Relaxed structures from a DFT study of Mn on Ru's site at the top of the slip by [001] on (110) in RuAl (Pm-3m)

They can include metastable forms and reference structures, such as a clean host or a free molecule. Learned potentials proposed many of the starting structures, and made any amorphous part.

A guest at one site (Al60MnRu59, net moment 1.8 μB), relaxed in r2SCAN with the slip held:
120
Lattice="0 8.4377 0 -8.9495 0 0 -1.4916 0 21.4073" pbc="T T T"
Al -7.412 0 0.941
Al -1.539 0 0.941
Al -4.475 0 1.032
Ru -5.964 2.111 1.037
Ru -2.985 2.111 1.037
Al -7.469 4.219 1.024
Al -4.475 4.219 0.991
Al -1.481 4.219 1.024
Ru -5.964 6.327 1.037
Ru -2.985 6.327 1.037
Ru -8.949 2.053 1.091
Ru -8.949 6.384 1.091
Mn -8.95 0 3.122
Ru -6.058 0 3.122
Ru -2.89 0 3.123
Ru -8.949 4.219 3.127
Ru -5.921 4.219 3.121
Ru -3.028 4.219 3.121
Al -4.475 2.067 3.159
Al -7.411 2.183 3.159
Al -1.539 2.183 3.159
Al -7.411 6.255 3.159
Al -1.539 6.254 3.159
Al -4.475 6.37 3.159
Al -4.475 0 5.216
Ru -8.95 2.058 5.214
Al -7.462 4.219 5.226
Al -1.487 4.219 5.225
Ru -8.95 6.38 5.214
Al -7.41 0 5.303
Al -1.539 0 5.304
Ru -5.964 2.11 5.27
Ru -2.987 2.111 5.271
Al -4.475 4.219 5.251
Ru -5.964 6.327 5.27
Ru -2.987 6.327 5.271
Ru -8.949 4.219 7.33
Ru -5.97 4.219 7.345
Ru -2.978 4.219 7.344
Ru -8.948 0 7.352
Ru -5.952 0 7.364
Ru -2.996 0 7.364
Al -7.463 2.109 7.374
Al -4.476 2.115 7.389
Al -1.487 2.109 7.374
Al -7.463 6.328 7.374
Al -4.476 6.322 7.389
Al -1.487 6.329 7.374
Al -7.459 0 9.315
Al -4.475 0 9.332
Al -1.489 0 9.315
Al -7.462 4.219 9.303
Al -4.474 4.219 9.307
Al -1.488 4.219 9.302
Ru -8.95 2.114 9.611
Ru -5.97 2.112 9.617
Ru -2.98 2.112 9.617
Ru -8.95 6.324 9.611
Ru -5.97 6.325 9.617
Ru -2.98 6.326 9.617
Ru -7.455 4.219 11.746
Ru -4.476 4.219 11.749
Ru -1.491 4.219 11.744
Ru -7.458 0 11.753
Ru -4.475 0 11.763
Ru -1.491 0 11.753
Al -8.95 2.11 12.055
Al -5.967 2.11 12.059
Al -2.984 2.11 12.058
Al -8.95 6.327 12.055
Al -5.967 6.328 12.059
Al -2.984 6.327 12.058
Al -8.949 0 13.971
Al -5.967 0 13.976
Al -2.981 0 13.973
Ru -7.459 2.111 14.025
Ru -4.475 2.11 14.026
Ru -1.491 2.111 14.025
Al -8.948 4.219 13.97
Al -5.966 4.219 13.974
Al -2.984 4.219 13.971
Ru -7.459 6.327 14.025
Ru -4.475 6.328 14.026
Ru -1.491 6.327 14.025
Ru -7.461 0 16.088
Ru -4.472 0 16.088
Ru -1.491 0 16.089
Al -8.951 2.11 16.136
Al -5.967 2.109 16.136
Al -2.982 2.11 16.136
Ru -7.457 4.219 16.093
Ru -4.475 4.219 16.094
Ru -1.491 4.219 16.087
Al -8.951 6.328 16.136
Al -5.967 6.329 16.136
Al -2.982 6.328 16.136
Al -8.953 0 18.196
Al -5.966 0 18.175
Al -2.979 0 18.195
Ru -7.459 2.11 18.241
Ru -4.473 2.111 18.241
Ru -1.492 2.112 18.24
Al -8.955 4.219 18.2
Al -5.966 4.219 18.203
Al -2.977 4.219 18.201
Ru -7.459 6.327 18.241
Ru -4.473 6.327 18.241
Ru -1.492 6.325 18.24
Ru -7.438 0 20.293
Ru -4.496 0 20.293
Ru -1.492 0 20.308
Al -5.966 2.122 20.344
Ru -7.469 4.219 20.312
Ru -4.465 4.219 20.313
Ru -1.491 4.219 20.324
Al -5.966 6.316 20.344
Al -8.957 2.108 20.353
Al -2.975 2.109 20.353
Al -8.957 6.33 20.353
Al -2.975 6.329 20.353

A guest at one site (Al60MnRu59, net moment 6.6 μB), relaxed in r2SCAN with the slip held:
120
Lattice="0 8.4377 0 -8.9495 0 0 -1.4916 0 21.4073" pbc="T T T"
Al -7.462 -0.001 1.018
Al -4.474 0.001 1.015
Al -1.489 0 1.019
Ru -8.949 2.109 1.041
Ru -5.969 2.109 1.038
Ru -2.98 2.109 1.037
Al -7.462 4.22 1.018
Al -4.474 4.218 1.015
Al -1.489 4.219 1.019
Ru -8.95 6.328 1.037
Ru -5.965 6.328 1.039
Ru -2.983 6.328 1.039
Ru -5.967 -0.001 3.118
Ru -2.982 0 3.119
Al -4.475 2.109 3.138
Ru -8.949 4.222 3.126
Ru -5.967 4.219 3.118
Ru -2.982 4.219 3.119
Ru -8.949 8.434 3.126
Al -7.464 2.109 3.157
Al -1.486 2.109 3.157
Al -7.46 6.328 3.156
Al -4.474 6.328 3.158
Al -1.49 6.328 3.157
Al -7.46 0.003 5.23
Al -1.488 0.003 5.23
Ru -5.953 2.109 5.244
Ru -2.998 2.109 5.245
Al -7.46 4.216 5.23
Al -4.476 4.228 5.221
Al -1.488 4.216 5.23
Al -4.476 8.429 5.221
Ru -8.95 2.109 5.273
Ru -8.949 6.328 5.27
Ru -5.974 6.328 5.261
Ru -2.976 6.328 5.263
Al -7.402 2.109 7.333
Al -1.548 2.109 7.333
Ru -5.965 4.222 7.331
Ru -2.983 4.223 7.328
Ru -5.965 8.434 7.331
Ru -2.983 8.433 7.328
Ru -8.949 0.04 7.383
Al -4.475 2.109 7.382
Ru -8.949 4.179 7.383
Al -7.468 6.328 7.391
Al -4.476 6.328 7.369
Al -1.482 6.328 7.391
Al -4.473 0.022 9.295
Al -4.473 4.197 9.295
Al -7.402 4.284 9.315
Al -1.548 4.284 9.313
Al -7.402 8.373 9.315
Al -1.548 8.373 9.313
Mn -8.949 2.109 9.567
Ru -6.014 2.109 9.609
Ru -2.936 2.109 9.608
Ru -8.95 6.328 9.621
Ru -5.921 6.328 9.624
Ru -3.029 6.328 9.621
Ru -4.475 4.222 11.735
Ru -4.475 8.435 11.735
Ru -7.429 0.004 11.761
Ru -1.519 0.005 11.759
Ru -7.429 4.215 11.761
Ru -1.519 4.214 11.759
Al -8.951 2.109 12.102
Al -5.958 2.109 12.054
Al -2.992 2.109 12.053
Al -8.95 6.328 12.062
Al -5.966 6.328 12.07
Al -2.984 6.328 12.068
Ru -7.45 2.109 14.038
Ru -4.475 2.109 14.031
Ru -1.501 2.109 14.038
Al -8.949 4.222 13.957
Al -5.961 4.221 13.976
Al -2.986 4.221 13.975
Ru -7.461 6.328 14.036
Ru -4.475 6.328 14.035
Ru -1.491 6.328 14.034
Al -8.949 8.435 13.957
Al -5.961 8.435 13.976
Al -2.986 8.436 13.975
Ru -7.461 0.001 16.093
Ru -4.475 0.001 16.096
Ru -1.488 0.001 16.092
Al -8.95 2.109 16.138
Al -5.964 2.109 16.145
Al -2.985 2.109 16.144
Ru -7.461 4.218 16.093
Ru -4.475 4.218 16.096
Ru -1.488 4.218 16.092
Al -8.95 6.328 16.14
Al -5.967 6.328 16.14
Al -2.983 6.328 16.141
Al -8.95 -0.001 18.204
Al -5.968 0.001 18.203
Al -2.981 0 18.202
Ru -7.46 2.109 18.243
Ru -4.474 2.109 18.245
Ru -1.491 2.109 18.242
Al -8.95 4.22 18.204
Al -5.968 4.218 18.203
Al -2.981 4.219 18.202
Ru -7.458 6.328 18.241
Ru -4.475 6.328 18.242
Ru -1.492 6.328 18.24
Ru -7.459 0 20.321
Ru -4.474 0 20.32
Al -8.952 2.109 20.345
Al -5.967 2.109 20.346
Al -2.979 2.109 20.344
Ru -7.459 4.219 20.321
Ru -4.474 4.219 20.32
Ru -1.492 4.22 20.32
Al -8.949 6.328 20.343
Al -5.966 6.328 20.344
Al -2.983 6.328 20.343
Ru -1.492 8.437 20.32

A guest at one site (Al60MnRu59, net moment 8.1 μB), relaxed in r2SCAN with the slip held:
120
Lattice="0 8.4377 0 -8.9495 0 0 -1.4916 0 21.4073" pbc="T T T"
Al -7.466 0 1.008
Al -4.476 0 0.979
Al -1.485 0 1.008
Ru -8.949 2.113 1.042
Ru -5.967 2.111 1.042
Ru -2.981 2.111 1.041
Al -7.464 4.219 1.025
Al -4.475 4.219 1.026
Al -1.485 4.219 1.025
Ru -8.949 6.325 1.042
Ru -5.967 6.327 1.042
Ru -2.981 6.327 1.041
Ru -8.95 0 3.112
Ru -5.942 0 3.082
Ru -3.009 0 3.081
Ru -8.95 4.219 3.142
Ru -5.977 4.219 3.123
Ru -2.972 4.219 3.124
Al -7.463 2.108 3.169
Al -4.475 2.126 3.163
Al -1.486 2.108 3.169
Al -7.463 6.329 3.169
Al -4.475 6.312 3.163
Al -1.486 6.33 3.169
Al -7.389 0 5.128
Al -1.561 0 5.126
Al -4.475 0 5.217
Al -7.472 4.219 5.241
Al -4.475 4.219 5.219
Al -1.478 4.219 5.242
Ru -8.949 2.037 5.341
Ru -5.966 2.112 5.271
Ru -2.983 2.112 5.271
Ru -5.966 6.325 5.271
Ru -2.983 6.325 5.271
Ru -8.949 6.401 5.341
Mn -8.951 0 7.252
Ru -6.033 0 7.329
Ru -2.913 0 7.329
Ru -5.949 4.219 7.347
Ru -3 4.219 7.347
Al -4.476 2.094 7.385
Al -7.414 2.168 7.407
Al -1.536 2.169 7.406
Ru -8.949 4.219 7.36
Al -7.414 6.27 7.407
Al -4.476 6.344 7.385
Al -1.536 6.268 7.406
Al -7.427 0 9.341
Al -4.474 0 9.278
Al -1.522 0 9.344
Al -7.457 4.219 9.328
Al -4.475 4.219 9.314
Al -1.491 4.219 9.328
Ru -8.951 2.062 9.578
Ru -5.957 2.109 9.616
Ru -2.993 2.109 9.614
Ru -5.957 6.329 9.616
Ru -2.993 6.329 9.614
Ru -8.951 6.375 9.578
Ru -4.474 0 11.732
Ru -4.475 4.219 11.746
Ru -7.466 0 11.765
Ru -1.486 0 11.767
Ru -7.444 4.219 11.772
Ru -1.502 4.219 11.771
Al -8.95 2.12 12.039
Al -8.95 6.318 12.039
Al -5.964 2.106 12.059
Al -2.987 2.107 12.059
Al -5.964 6.332 12.059
Al -2.987 6.33 12.059
Al -8.948 0 13.98
Al -5.965 0 13.973
Al -2.984 0 13.975
Ru -7.46 2.11 14.021
Ru -4.475 2.109 14.026
Ru -1.49 2.11 14.021
Al -8.948 4.219 13.981
Al -5.963 4.219 13.983
Al -2.986 4.219 13.984
Ru -7.46 6.327 14.021
Ru -4.475 6.329 14.026
Ru -1.49 6.327 14.021
Ru -7.458 0 16.092
Ru -4.476 0 16.091
Ru -1.492 0 16.092
Al -8.949 2.11 16.133
Al -5.968 2.109 16.135
Al -2.982 2.109 16.133
Ru -7.457 4.219 16.097
Ru -4.475 4.219 16.098
Ru -1.491 4.219 16.096
Al -8.949 6.328 16.133
Al -5.968 6.329 16.135
Al -2.982 6.328 16.133
Al -8.95 0 18.196
Al -5.966 0 18.198
Al -2.983 0 18.196
Ru -7.459 2.11 18.24
Ru -4.474 2.11 18.24
Ru -1.491 2.11 18.239
Al -8.948 4.219 18.204
Al -5.966 4.219 18.207
Al -2.984 4.219 18.204
Ru -7.459 6.328 18.24
Ru -4.474 6.328 18.24
Ru -1.491 6.328 18.239
Ru -7.463 0 20.311
Ru -4.471 0 20.311
Ru -1.492 0 20.312
Al -8.951 2.11 20.345
Al -5.966 2.11 20.344
Al -2.981 2.11 20.345
Ru -7.458 4.219 20.324
Ru -4.474 4.219 20.325
Ru -1.492 4.219 20.318
Al -8.951 6.328 20.345
Al -5.966 6.328 20.344
Al -2.981 6.328 20.345

A guest at one site (Al60MnRu59, net moment 1.8 μB), relaxed in r2SCAN with the slip held:
120
Lattice="0 8.4377 0 -8.9495 0 0 -1.4916 0 21.4073" pbc="T T T"
Al -7.467 0.002 1.031
Al -1.483 0.001 1.031
Ru -8.949 2.109 1.027
Ru -5.946 2.109 1.012
Ru -3.003 2.109 1.012
Al -7.467 4.217 1.031
Al -4.475 4.23 1.018
Al -1.483 4.218 1.031
Ru -8.948 6.328 1.043
Ru -5.975 6.328 1.031
Ru -2.975 6.328 1.031
Al -4.475 8.426 1.018
Al -7.41 2.109 3.079
Al -1.54 2.109 3.079
Ru -5.963 4.22 3.119
Ru -2.986 4.22 3.119
Al -4.475 6.328 3.131
Ru -5.963 8.436 3.119
Ru -2.986 8.436 3.119
Ru -8.95 0.051 3.181
Al -4.475 2.109 3.172
Ru -8.95 4.168 3.181
Al -7.466 6.328 3.157
Al -1.484 6.328 3.157
Al -4.474 0.04 5.226
Al -4.474 4.179 5.226
Al -7.406 4.296 5.226
Al -1.543 4.296 5.226
Al -7.406 8.361 5.226
Al -1.543 8.361 5.226
Mn -8.95 2.109 5.286
Ru -6.06 2.109 5.27
Ru -2.89 2.109 5.269
Ru -8.949 6.328 5.27
Ru -5.923 6.328 5.265
Ru -3.027 6.328 5.266
Ru -8.949 0.07 7.289
Ru -8.949 4.149 7.289
Ru -5.964 4.22 7.344
Ru -2.984 4.222 7.344
Ru -5.964 8.436 7.344
Ru -2.984 8.435 7.344
Al -4.474 2.109 7.37
Al -7.468 6.328 7.373
Al -4.476 6.328 7.407
Al -1.483 6.328 7.373
Al -7.399 2.109 7.479
Al -1.552 2.109 7.478
Al -7.465 0.001 9.3
Al -1.484 0.001 9.3
Al -7.465 4.218 9.3
Al -4.474 4.23 9.312
Al -1.484 4.218 9.3
Al -4.474 8.426 9.312
Ru -8.951 2.109 9.618
Ru -5.939 2.109 9.634
Ru -3.01 2.109 9.632
Ru -8.951 6.328 9.606
Ru -5.982 6.328 9.613
Ru -2.968 6.328 9.613
Ru -7.456 0 11.746
Ru -1.492 0 11.746
Ru -7.456 4.219 11.746
Ru -1.492 4.219 11.746
Ru -4.475 0.003 11.753
Ru -4.475 4.216 11.753
Al -8.95 2.109 12.058
Al -5.969 2.109 12.068
Al -2.982 2.109 12.067
Al -8.95 6.328 12.053
Al -5.964 6.328 12.055
Al -2.986 6.328 12.056
Al -5.966 0 13.978
Al -2.982 -0.001 13.977
Ru -7.461 2.109 14.027
Ru -4.475 2.109 14.03
Ru -1.491 2.109 14.027
Al -8.948 4.22 13.974
Al -5.966 4.219 13.978
Al -2.982 4.219 13.977
Ru -7.458 6.328 14.021
Ru -4.476 6.328 14.025
Ru -1.492 6.328 14.021
Al -8.948 8.436 13.974
Ru -4.475 0 16.096
Al -8.95 2.109 16.134
Al -5.968 2.109 16.135
Al -2.981 2.109 16.133
Ru -7.458 4.22 16.094
Ru -4.475 4.219 16.096
Ru -1.491 4.221 16.093
Al -8.949 6.328 16.131
Al -5.967 6.328 16.135
Al -2.984 6.328 16.132
Ru -7.458 8.437 16.094
Ru -1.491 8.436 16.093
Al -8.951 0 18.204
Al -5.967 0 18.204
Al -2.981 0 18.203
Ru -7.461 2.109 18.234
Ru -4.472 2.109 18.234
Ru -1.491 2.109 18.236
Al -8.951 4.219 18.204
Al -5.967 4.219 18.204
Al -2.981 4.219 18.203
Ru -7.459 6.328 18.24
Ru -4.474 6.328 18.24
Ru -1.492 6.328 18.234
Al -8.953 2.109 20.337
Al -5.966 2.109 20.316
Al -2.979 2.109 20.337
Ru -7.46 4.22 20.321
Ru -4.473 4.22 20.321
Ru -1.492 4.222 20.322
Al -8.955 6.328 20.343
Al -5.967 6.328 20.343
Al -2.977 6.328 20.344
Ru -7.46 8.437 20.321
Ru -4.473 8.436 20.321
Ru -1.492 8.435 20.322

A guest at one site (Al60MnRu59, net moment 7.7 μB), relaxed in r2SCAN with the slip held:
120
Lattice="0 8.4377 0 -8.9495 0 0 -1.4916 0 21.4073" pbc="T T T"
Al -4.475 0.039 1.018
Mn -8.951 2.109 1.047
Ru -6.055 2.109 1.04
Ru -2.893 2.109 1.04
Al -4.475 4.18 1.018
Al -7.413 4.292 1.018
Al -1.537 4.293 1.018
Ru -8.949 6.328 1.039
Ru -5.925 6.328 1.04
Ru -3.025 6.328 1.039
Al -7.413 8.365 1.018
Al -1.537 8.364 1.018
Ru -8.949 0.059 3.073
Al -4.475 2.109 3.146
Ru -8.949 4.16 3.073
Ru -5.965 4.221 3.125
Ru -2.985 4.221 3.126
Ru -5.965 8.435 3.125
Ru -2.985 8.435 3.126
Al -7.408 2.109 3.239
Al -1.542 2.109 3.24
Al -7.47 6.328 3.152
Al -4.475 6.328 3.183
Al -1.48 6.328 3.152
Al -7.464 0.003 5.22
Al -1.485 0.003 5.22
Al -7.464 4.216 5.22
Al -4.475 4.233 5.227
Al -1.485 4.216 5.22
Al -4.475 8.424 5.227
Ru -8.949 2.109 5.28
Ru -5.943 2.109 5.296
Ru -3.006 2.109 5.297
Ru -8.95 6.328 5.263
Ru -5.978 6.328 5.275
Ru -2.973 6.328 5.275
Ru -5.967 -0.001 7.339
Ru -2.982 0 7.338
Ru -8.949 4.224 7.339
Ru -5.967 4.22 7.339
Ru -2.982 4.219 7.338
Ru -8.949 8.433 7.339
Al -7.463 2.109 7.391
Al -4.476 2.109 7.418
Al -1.487 2.109 7.391
Al -7.462 6.328 7.388
Al -4.476 6.328 7.387
Al -1.489 6.328 7.387
Al -1.49 -0.001 9.305
Al -7.458 4.22 9.306
Al -4.474 4.221 9.307
Al -1.49 4.219 9.305
Al -7.458 8.437 9.306
Al -4.474 8.436 9.307
Ru -8.95 2.109 9.612
Ru -5.971 2.109 9.617
Ru -2.979 2.109 9.617
Ru -8.952 6.328 9.616
Ru -5.969 6.328 9.615
Ru -2.982 6.328 9.614
Ru -7.457 0 11.749
Ru -4.474 0.001 11.749
Ru -7.457 4.219 11.749
Ru -4.474 4.218 11.749
Ru -1.491 4.22 11.747
Ru -1.491 8.436 11.747
Al -8.952 2.109 12.053
Al -5.967 2.109 12.056
Al -2.982 2.109 12.055
Al -8.949 6.328 12.056
Al -5.967 6.328 12.057
Al -2.985 6.328 12.055
Al -8.95 0 13.974
Al -5.966 0 13.975
Al -2.981 0 13.975
Ru -7.461 2.109 14.019
Ru -4.473 2.109 14.018
Ru -1.492 2.109 14.021
Al -8.95 4.219 13.974
Al -5.966 4.218 13.975
Al -2.981 4.219 13.975
Ru -7.458 6.328 14.024
Ru -4.476 6.328 14.024
Ru -1.492 6.328 14.02
Al -8.953 2.109 16.128
Al -5.966 2.109 16.108
Al -2.98 2.109 16.127
Ru -7.459 4.22 16.094
Ru -4.473 4.22 16.094
Ru -1.492 4.221 16.093
Al -8.954 6.328 16.133
Al -5.967 6.328 16.135
Al -2.978 6.328 16.133
Ru -7.459 8.437 16.094
Ru -4.473 8.436 16.094
Ru -1.492 8.435 16.093
Al -8.957 0.002 18.212
Al -2.975 0.002 18.213
Ru -7.437 2.109 18.213
Ru -4.496 2.109 18.213
Ru -1.492 2.109 18.225
Al -8.957 4.217 18.212
Al -5.966 4.231 18.203
Al -2.975 4.217 18.213
Ru -7.467 6.328 18.232
Ru -4.466 6.328 18.232
Ru -1.492 6.328 18.238
Al -5.966 8.426 18.203
Al -8.905 2.109 20.266
Al -3.027 2.109 20.266
Ru -7.456 4.22 20.318
Ru -4.477 4.22 20.318
Al -8.959 6.328 20.343
Al -5.967 6.328 20.319
Al -2.973 6.328 20.343
Ru -7.456 8.436 20.318
Ru -4.477 8.436 20.318
Ru -1.492 0.05 20.373
Al -5.966 2.109 20.357
Ru -1.492 4.169 20.373
